Relaxed structures from a DFT study of one Ni atom on free-standing pristine monolayer 1T-ZrS2

They can include metastable forms and reference structures, such as a clean host or a free molecule. Learned potentials proposed many of the starting structures, and made any amorphous part.

A slab (NiS32Zr16, net moment 2 μB), relaxed in r2SCAN+rVV10:
49
Lattice="14.7135 0 0 -7.3568 12.7423 0 0 0 17" pbc="T T F"
S 0.935 2.665 6.938
S 11.938 2.667 6.939
S 4.595 9.007 6.938
S 8.276 9.008 6.938
S -4.581 12.222 6.938
S 2.741 12.221 6.938
S 6.436 12.212 6.855
S 4.59 2.652 6.974
S 8.281 2.651 6.973
S -0.92 5.84 6.963
S 2.759 5.839 6.965
S 6.436 5.849 6.973
S 10.111 5.839 6.965
S -2.761 9.027 6.962
S 0.92 9.028 6.962
S -0.921 12.215 6.964
Zr -0.921 1.598 8.33
Zr 8.274 11.148 8.328
Zr 4.595 11.152 8.331
Zr 2.737 1.585 8.402
Zr 6.435 1.593 8.411
Zr 10.125 1.584 8.398
Zr 0.918 4.783 8.402
Zr 4.591 4.776 8.407
Zr 8.275 4.782 8.41
Zr 11.948 4.777 8.4
Zr -0.925 7.964 8.396
Zr 2.76 7.967 8.4
Zr 6.432 7.979 8.399
Zr 10.112 7.965 8.399
Zr -2.763 11.155 8.401
Zr 0.914 11.15 8.399
S 4.594 0.529 9.842
S 8.279 0.531 9.841
S -0.921 3.69 9.822
S 2.755 3.716 9.842
S 6.435 3.717 9.848
S 10.118 3.716 9.841
S -2.759 6.905 9.838
S 0.917 6.902 9.839
S 4.598 6.908 9.84
S 8.275 6.906 9.84
S -4.623 10.102 9.821
S -0.92 10.088 9.838
S 2.78 10.101 9.822
S 0.932 0.54 9.859
S 11.94 0.538 9.858
S 6.437 10.074 9.857
Ni 6.437 12.213 10.145

A slab (NiS32Zr16, net moment 2 μB), relaxed in r2SCAN+rVV10:
49
Lattice="14.7135 0 0 -7.3568 12.7423 0 0 0 17" pbc="T T F"
S 8.274 8.909 6.768
S -4.497 12.272 6.769
S 6.334 12.271 6.769
S 0.918 2.655 6.858
S 4.612 2.667 6.877
S 8.275 2.655 6.886
S 11.937 2.668 6.878
S -0.927 5.838 6.864
S 2.763 5.838 6.865
S 6.433 5.821 6.877
S 10.116 5.822 6.877
S -2.761 9.028 6.858
S 0.918 9.034 6.864
S 4.597 9.027 6.858
S -0.904 12.22 6.877
S 2.739 12.22 6.877
Zr -6.439 11.15 7.863
Zr -0.917 1.611 8.311
Zr 2.75 1.609 8.312
Zr 6.433 1.593 8.32
Zr 10.115 1.591 8.321
Zr 0.917 4.789 8.289
Zr 4.603 4.772 8.323
Zr 8.274 4.784 8.318
Zr 11.942 4.773 8.324
Zr -4.585 7.962 8.31
Zr -0.918 7.962 8.289
Zr 2.752 7.964 8.29
Zr 6.419 7.96 8.311
Zr -2.751 11.141 8.313
Zr 4.586 11.141 8.31
Zr 0.916 11.16 8.322
S 0.918 0.525 9.711
S 4.574 0.519 9.742
S 11.975 0.519 9.742
S -0.914 3.721 9.745
S 2.75 3.721 9.746
S -2.754 6.909 9.745
S 0.918 6.903 9.739
S 4.59 6.907 9.745
S 8.275 6.928 9.741
S -4.608 10.092 9.71
S -0.922 10.081 9.746
S 2.758 10.081 9.745
S 6.442 10.092 9.709
S 8.275 0.535 9.769
S 6.438 3.716 9.768
S 10.111 3.717 9.768
Ni 8.274 11.151 10.232

A slab (NiS32Zr16, net moment 2 μB), relaxed in r2SCAN+rVV10:
49
Lattice="14.7135 0 0 -7.3568 12.7423 0 0 0 17" pbc="T T F"
S 0.778 2.693 6.77
S 4.66 2.693 6.768
S -4.638 12.073 6.768
S 8.255 2.642 6.875
S 11.897 2.642 6.876
S -0.974 5.831 6.876
S 2.718 5.818 6.859
S 6.412 5.832 6.877
S 10.076 5.82 6.885
S -2.796 8.985 6.875
S 0.874 9.001 6.862
S 4.564 9.002 6.864
S 8.234 8.986 6.877
S -0.96 12.191 6.856
S 2.72 12.198 6.863
S 6.398 12.192 6.858
Zr 2.719 1.572 7.864
Zr 6.409 1.561 8.309
Zr 10.078 1.582 8.321
Zr 13.743 1.562 8.312
Zr 0.883 4.772 8.313
Zr 4.552 4.773 8.311
Zr 8.233 4.755 8.318
Zr 11.915 4.758 8.318
Zr -0.967 7.937 8.321
Zr 2.72 7.95 8.289
Zr 6.408 7.937 8.323
Zr 10.076 7.948 8.319
Zr -2.783 11.124 8.309
Zr 0.885 11.126 8.287
Zr 4.553 11.125 8.29
Zr 8.221 11.127 8.31
S 0.888 0.515 9.71
S 4.553 0.513 9.708
S 8.236 0.502 9.742
S 11.915 0.503 9.745
S -0.938 3.684 9.742
S 2.719 3.686 9.71
S 6.376 3.683 9.74
S 0.886 6.886 9.745
S 4.551 6.884 9.745
S -4.637 10.093 9.74
S -0.952 10.072 9.743
S 2.718 10.067 9.738
S 6.391 10.072 9.745
S 10.076 3.698 9.767
S -2.801 6.881 9.767
S 8.239 6.88 9.767
Ni 2.722 1.57 10.232
